Relaxed crystal structures

Rb2GeTe5 (I4/mcm), relaxed in r2SCAN+rVV10:
{"group": "I4/mcm", "cell": {"a": 8.658, "c": 15.294}, "sites": [["Rb", "4a", 0, 0, 0.25], ["Rb", "4c", 0, 0, 0], ["Ge", "4b", 0, 0.5, 0.25], ["Te", "4d", 0, 0.5, 0], ["Te", "16l", 0.1698, 0.6698, 0.1441]]}

AlGeTe (R-3m), relaxed in r2SCAN+rVV10:
{"group": "R-3m", "cell": {"a": 4.057, "c": 35.568}, "sites": [["Al", "6c", 0, 0, 0.2472], ["Ge", "6c", 0, 0, 0.1782], ["Te", "6c", 0, 0, 0.384]]}

IrAsTe (P213), relaxed in r2SCAN+rVV10:
{"group": "P2_13", "cell": {"a": 6.184}, "sites": [["Ir", "4a", 0.0112, 0.0112, 0.0112], ["As", "4a", 0.622, 0.622, 0.622], ["Te", "4a", 0.378, 0.378, 0.378]]}

HgGaSbTe (Pmm2), relaxed in r2SCAN+rVV10:
{"group": "Pmm2", "cell": {"a": 4.551, "b": 4.394, "c": 6.346}, "sites": [["Hg", "1a", 0, 0, 0], ["Sb", "1c", 0.5, 0, 0.2361], ["Ga", "1d", 0.5, 0.5, 0.4641], ["Te", "1b", 0, 0.5, 0.7053]]}

HgGaSbTe (P2221), relaxed in r2SCAN+rVV10:
{"group": "P222_1", "cell": {"a": 6.166, "b": 6.533, "c": 6.308}, "sites": [["Hg", "2a", 0.7908, 0, 0], ["Ga", "2b", 0.2488, 0.5, 0], ["Sb", "2c", 0, 0.2742, 0.25], ["Te", "2d", 0.5, 0.7373, 0.25]]}
